Relaxed surfaces of YLa3O6 (Ia-3)

Miller indices refer to the conventional cell with roughly a = 11.2 Å. A slab's termination, or an adsorbate's site, needn't be the most stable one. Unless it was free, the lattice is the bulk crystal's, which may come from another functional.

A (111) slab (48 La, 96 O and 16 Y atoms), relaxed in r2SCAN:
160
Lattice="15.7873 0 0 7.8936 13.6722 0 0 0 27.4424" pbc="T T F"
O 15.75 2.094 7.917
O 21.886 12.593 7.917
O 9.726 12.657 7.917
O 4.005 2.138 8.212
O 11.934 2.399 8.212
O 7.743 9.135 8.212
O 7.669 2.207 8.389
O 10.041 5.538 8.389
O 13.537 5.509 8.448
O 5.971 5.927 8.389
O 20.035 8.969 8.448
O 13.789 12.867 8.448
Y 0 0 8.729
La 12.181 0.119 8.711
La 1.906 3.064 8.711
La 9.838 3.161 8.675
La 5.712 3.571 8.675
La 8.13 6.94 8.675
La 9.594 10.489 8.711
La 14.006 3.249 8.958
La 21.758 10.505 8.958
La 11.598 13.59 8.958
Y 7.811 0.079 9.077
La 15.435 6.622 9.139
Y 11.814 6.725 9.077
Y 4.056 6.868 9.077
La 18.122 10.056 9.139
La 13.805 10.666 9.139
O 17.616 7.695 9.374
O 13.643 8.241 9.374
O 16.103 11.408 9.374
O 9.923 0.773 9.58
O 3.601 4.693 9.58
O 10.157 8.207 9.58
O 16.083 4.464 9.828
O 11.612 11.185 9.828
O 19.668 11.696 9.828
O 13.93 0.948 9.968
O 1.75 1.135 9.968
O 8.001 11.589 9.968
O 6.125 3.484 11.007
O 9.708 3.562 11.007
O 7.848 6.626 11.007
O 7.581 0.073 11.248
O 11.933 6.529 11.248
O 4.167 7.07 11.248
O 13.711 3.713 11.452
O 15.478 6.789 11.472
O 17.957 10.01 11.472
O 21.504 10.017 11.452
O 13.928 10.546 11.472
O 12.148 13.614 11.452
La 9.645 1.274 11.908
La 4.174 4.683 11.908
La 9.862 7.716 11.908
La 17.703 7.651 11.914
La 13.562 8.188 11.914
La 16.097 11.506 11.914
Y 15.747 4.505 12.09
Y 7.894 4.557 12.085
Y 19.8 11.384 12.09
Y 11.816 11.455 12.09
La 2.209 0.99 12.284
La 5.881 1.433 12.315
La 13.825 1.418 12.284
La 11.605 4.376 12.315
La 6.195 7.863 12.315
La 7.647 11.264 12.284
O 16.025 2.324 12.675
O 9.787 12.304 12.675
O 21.55 12.717 12.675
O 17.814 5.399 12.766
O 11.556 9.218 12.766
O 17.992 12.727 12.766
O 11.585 2.051 13.042
O 3.878 2.614 13.042
O 8.219 9.007 13.042
O 7.947 2.523 13.188
O 6.105 5.529 13.188
O 9.629 5.621 13.188
O 14.052 8.051 14.254
O 17.576 8.144 14.254
O 15.734 11.149 14.254
O 15.462 4.665 14.4
O 19.803 11.058 14.4
O 12.096 11.621 14.4
O 5.689 0.945 14.676
O 12.125 4.454 14.676
O 5.867 8.273 14.676
O 2.131 0.956 14.768
O 13.894 1.368 14.768
O 7.656 11.349 14.768
La 17.486 5.81 15.128
La 12.075 9.296 15.128
La 17.8 12.239 15.128
La 16.034 2.408 15.158
La 9.856 12.254 15.158
La 21.472 12.682 15.158
Y 11.865 2.217 15.352
Y 3.881 2.288 15.352
Y 15.787 9.115 15.358
Y 7.934 9.167 15.352
La 7.584 2.167 15.529
La 10.119 5.484 15.529
La 5.978 6.021 15.529
La 13.819 5.956 15.535
La 19.507 8.99 15.535
La 14.036 12.399 15.535
O 11.533 0.058 15.99
O 9.753 3.126 15.97
O 2.177 3.655 15.99
O 5.724 3.662 15.97
O 8.203 6.884 15.97
O 9.97 9.959 15.99
O 19.514 6.602 16.194
O 11.748 7.143 16.194
O 16.1 13.599 16.194
O 15.833 7.046 16.435
O 13.973 10.11 16.435
O 17.556 10.188 16.435
O 15.68 2.083 17.474
O 21.931 12.537 17.474
O 9.751 12.724 17.474
O 4.013 1.976 17.614
O 12.069 2.488 17.614
O 7.598 9.209 17.614
O 13.524 5.465 17.862
O 20.08 8.98 17.862
O 13.758 12.9 17.862
O 7.578 2.264 18.069
O 10.038 5.431 18.069
O 6.065 5.978 18.069
La 9.876 3.006 18.303
La 5.559 3.616 18.303
La 8.246 7.05 18.303
Y 19.625 6.804 18.366
Y 11.867 6.947 18.366
Y 15.87 13.594 18.366
La 12.083 0.082 18.484
La 1.923 3.167 18.484
La 9.675 10.423 18.484
Y 0 0 18.713
La 14.087 3.183 18.732
La 21.775 10.609 18.732
La 11.5 13.553 18.732
La 15.551 6.733 18.767
La 17.969 10.101 18.767
La 13.843 10.511 18.767
O 9.892 0.806 18.994
O 3.646 4.703 18.994
O 10.144 8.164 18.994
O 17.71 7.745 19.054
O 13.64 8.135 19.054
O 16.012 11.465 19.054
O 15.938 4.537 19.231
O 11.747 11.273 19.231
O 19.676 11.535 19.231
O 13.955 1.015 19.526
O 1.795 1.079 19.526
O 7.931 11.578 19.526

A (110) slab (24 La, 48 O and 8 Y atoms), relaxed in r2SCAN with the first 33 atoms held:
80
Lattice="9.6677 0 0 -3.2226 9.1148 0 0 0 30.0119" pbc="T T F"
La 4.628 3.128 12.018
La -1.817 7.685 12.018
O 2.178 3.185 12.107
O 6.989 3.579 12.176
O -0.544 5.64 12.237
La 7.851 1.285 12.27
O 2.178 6.876 13.746
La 4.628 6.981 13.74
O -0.688 9.007 13.685
O -0.544 2.496 13.932
Y 4.834 0 13.992
Y -1.611 4.557 13.992
O 6.989 6.619 14.052
La 1.817 2.133 14.243
O 4.267 2.239 14.238
O 7.133 0.107 14.298
O 6.989 3.474 15.747
La -1.406 7.83 15.714
O -0.544 5.536 15.807
O 4.267 5.93 15.877
La 8.262 1.43 15.965
La 1.817 5.987 15.965
O 2.178 3.611 16.123
O 0.946 8.278 16.054
O 0.946 0.911 16.183
La 4.628 3.563 16.217
O 4.169 9.04 17.632
La 7.851 4.703 17.687
O 7.133 7.048 17.692
O 3.911 1.96 17.878
Y 1.611 2.279 17.939
Y 4.834 6.836 17.939
O -0.688 2.598 17.999
La 5.076 3.304 7.934
O 1.011 1.395 8.011
O 5.902 1.142 8.103
O 0.405 7.62 8.103
La 8.28 1.445 8.155
La 1.918 5.951 8.17
O 7.22 3.66 8.308
O 4.165 5.396 8.361
La -1.873 8.214 8.355
O 5.42 8.364 8.531
O 0.981 4.497 9.642
La 4.63 0.103 9.715
O 3.905 2.513 9.749
Y 1.604 2.277 9.991
O 7.139 6.534 9.978
Y 4.876 6.838 10.005
O 2.549 7.09 10.045
O 2.214 0.094 10.296
O -0.678 2.106 10.301
La -1.418 4.452 10.278
La 1.822 5.542 11.793
O 5.516 8.202 11.835
O 5.472 0.797 11.906
O 4.248 5.489 11.888
La 1.837 8.98 18.116
O 2.55 6.62 18.203
O 5.488 4.624 18.269
O 1.03 0.974 19.739
La 8.277 1.028 19.69
O 2.257 3.63 19.786
O -0.857 5.462 19.768
La -1.781 7.74 19.906
La 4.609 3.155 20.038
O 5.414 7.688 20.02
O 5.887 1.116 20.102
O 0.611 8.141 20.057
La 1.534 5.877 20.347
O 8.587 2.465 21.461
O 5.777 4.584 21.514
Y 4.859 0.042 21.616
La 1.34 2.479 21.642
Y -1.525 4.643 21.663
O 3.587 1.771 21.867
O 2.847 7.31 21.856
La 5.159 6.658 22.036
O -2.213 6.831 22.02
O 0.637 4.625 22.105

A (111) slab (72 La, 144 O and 24 Y atoms), relaxed in r2SCAN with the first 80 atoms held:
240
Lattice="15.7873 0 0 7.8936 13.6722 0 0 0 33.8875" pbc="T T F"
O 14.032 8.032 14.265
O 17.603 8.136 14.265
O 15.727 11.176 14.265
O 15.481 4.665 14.409
O 19.794 11.074 14.409
O 12.087 11.605 14.409
O 5.702 0.911 14.667
O 12.147 4.482 14.667
O 5.832 8.278 14.667
O 2.131 0.946 14.766
O 13.902 1.373 14.766
O 7.647 11.353 14.766
La 16.039 2.424 15.127
La 17.509 5.842 15.127
La 12.092 9.26 15.127
La 9.867 12.242 15.127
La 17.761 12.242 15.127
La 21.456 12.678 15.127
Y 3.947 2.279 15.332
Y 11.84 2.279 15.332
Y 7.894 9.115 15.332
Y 15.787 9.115 15.332
La 7.642 2.133 15.538
La 10.119 5.551 15.538
La 5.92 5.987 15.538
La 13.814 5.987 15.538
La 19.483 8.97 15.538
La 14.065 12.388 15.538
O 9.779 3.185 15.899
O 5.762 3.611 15.899
O 8.14 6.876 15.899
O 11.534 0.075 15.998
O 2.192 3.646 15.998
O 9.955 9.951 15.998
O 19.488 6.624 16.256
O 11.78 7.155 16.256
O 16.094 13.565 16.256
O 15.847 7.053 16.4
O 13.972 10.093 16.4
O 17.543 10.198 16.4
O 15.727 2.062 17.488
O 21.926 12.589 17.488
O 9.709 12.694 17.488
O 4.007 1.96 17.632
O 12.087 2.49 17.632
O 7.587 9.222 17.632
O 13.596 5.469 17.89
O 20.041 9.04 17.89
O 13.726 12.836 17.89
O 7.647 2.239 17.988
O 10.025 5.504 17.988
O 6.009 5.93 17.988
La 12.092 0.145 18.35
La 1.973 3.128 18.35
La 9.867 3.128 18.35
La 5.669 3.563 18.35
La 8.145 6.981 18.35
La 9.615 10.399 18.35
Y 0 0 18.555
Y 7.894 0 18.555
Y 3.947 6.836 18.555
Y 11.84 6.836 18.555
La 14.065 3.273 18.76
La 15.536 6.691 18.76
La 18.012 10.109 18.76
La 13.814 10.545 18.76
La 21.708 10.545 18.76
La 11.589 13.527 18.76
O 17.672 7.742 19.122
O 13.656 8.169 19.122
O 16.034 11.434 19.122
O 9.955 0.836 19.22
O 3.64 4.632 19.22
O 10.085 8.203 19.22
O 16.094 4.45 19.478
O 11.594 11.182 19.478
O 19.674 11.713 19.478
O 13.972 0.979 19.622
O 1.755 1.083 19.622
O 7.954 11.611 19.622
O 15.75 2.093 7.921
O 21.887 12.593 7.921
O 9.725 12.658 7.921
O 4.005 2.132 8.211
O 11.939 2.402 8.211
O 7.737 9.138 8.211
O 7.669 2.206 8.37
O 10.042 5.538 8.37
O 13.542 5.51 8.438
O 5.97 5.928 8.37
O 20.032 8.973 8.438
O 13.788 12.862 8.438
Y 0 0 8.734
La 12.182 0.122 8.711
La 1.908 3.062 8.711
La 9.838 3.164 8.663
La 5.715 3.57 8.663
La 8.128 6.938 8.663
La 9.591 10.489 8.711
La 14.007 3.252 8.962
La 21.755 10.505 8.962
La 11.6 13.588 8.962
Y 7.811 0.08 9.059
La 15.437 6.622 9.134
Y 11.812 6.725 9.059
Y 4.058 6.867 9.059
La 18.121 10.058 9.134
La 13.804 10.665 9.134
O 17.615 7.697 9.368
O 13.646 8.241 9.368
O 16.102 11.406 9.368
O 9.922 0.771 9.56
O 3.601 4.694 9.56
O 10.159 8.207 9.56
O 16.087 4.468 9.83
O 11.613 11.179 9.83
O 19.662 11.697 9.83
O 13.929 0.951 9.973
O 1.753 1.134 9.973
O 7.999 11.587 9.973
O 6.126 3.48 10.991
O 9.711 3.565 10.991
O 7.844 6.627 10.991
O 7.584 0.073 11.228
O 11.932 6.532 11.228
O 4.164 7.068 11.228
O 13.716 3.721 11.455
O 15.482 6.795 11.473
O 17.949 10.011 11.473
O 21.495 10.018 11.455
O 13.931 10.539 11.473
O 12.152 13.606 11.455
La 9.648 1.279 11.891
La 4.177 4.677 11.891
La 17.712 7.649 11.899
La 9.856 7.716 11.891
La 13.556 8.181 11.899
La 16.094 11.514 11.899
Y 15.75 4.516 12.093
Y 7.894 4.557 12.085
Y 11.823 11.446 12.093
Y 19.788 11.382 12.093
La 2.219 0.986 12.284
La 5.897 1.432 12.312
La 13.824 1.429 12.284
La 11.599 4.391 12.312
La 6.185 7.85 12.312
La 7.638 11.257 12.284
O 16.033 2.33 12.673
O 9.789 12.294 12.673
O 21.54 12.72 12.673
O 17.822 5.407 12.76
O 11.559 9.207 12.76
O 17.981 12.73 12.76
O 11.585 2.063 13.044
O 3.888 2.608 13.044
O 8.208 9.002 13.044
O 7.957 2.506 13.154
O 6.085 5.528 13.154
O 9.639 5.638 13.154
O 6.149 3.477 20.734
O 9.702 3.586 20.734
O 7.83 6.609 20.734
O 7.579 0.113 20.844
O 11.9 6.507 20.844
O 4.202 7.052 20.844
O 13.753 3.708 21.128
O 21.487 10.057 21.128
O 12.122 13.58 21.128
O 15.541 6.785 21.215
O 17.928 10.067 21.215
O 13.892 10.493 21.215
La 9.602 1.265 21.576
La 4.188 4.724 21.576
La 9.891 7.683 21.576
La 17.751 7.686 21.603
La 13.568 8.129 21.603
La 16.043 11.53 21.603
Y 7.894 4.557 21.802
Y 15.824 4.599 21.794
Y 11.858 11.341 21.794
Y 19.68 11.405 21.794
La 2.231 0.934 21.988
La 5.931 1.399 21.996
La 13.863 1.466 21.988
La 11.61 4.437 21.996
La 6.139 7.836 21.996
La 7.586 11.273 21.988
O 16.092 2.32 22.415
O 17.859 5.394 22.433
O 11.529 9.181 22.433
O 9.75 12.248 22.415
O 17.974 12.769 22.433
O 21.519 12.776 22.415
O 11.623 2.047 22.659
O 3.855 2.583 22.659
O 8.203 9.042 22.659
O 7.943 2.488 22.897
O 6.077 5.55 22.897
O 9.661 5.635 22.897
O 14.034 7.981 23.915
O 17.646 8.164 23.915
O 15.682 11.2 23.915
O 15.488 4.647 24.057
O 19.806 11.09 24.057
O 12.068 11.608 24.057
O 5.629 0.908 24.328
O 12.187 4.421 24.328
O 5.866 8.344 24.328
O 2.142 0.873 24.519
O 13.96 1.418 24.519
O 7.579 11.381 24.519
Y 11.73 2.248 24.828
Y 3.975 2.39 24.828
La 16.138 2.493 24.753
Y 7.976 9.034 24.828
La 9.877 12.122 24.753
La 21.347 12.729 24.753
La 17.567 5.863 24.926
La 12.081 9.199 24.926
La 17.714 12.282 24.926
La 7.659 2.177 25.224
La 10.073 5.545 25.224
La 5.949 5.951 25.224
La 13.879 6.053 25.177
La 19.393 8.993 25.177
Y 15.787 9.115 25.154
La 14.09 12.298 25.177
O 11.543 0.142 25.449
O 2.245 3.605 25.449
O 9.893 9.925 25.449
O 9.817 3.187 25.518
O 5.745 3.577 25.518
O 8.119 6.909 25.518
O 19.636 6.712 25.676
O 11.782 6.983 25.676
O 15.944 13.649 25.676
O 15.824 7.022 25.967
O 13.956 10.129 25.967
O 17.582 10.194 25.967
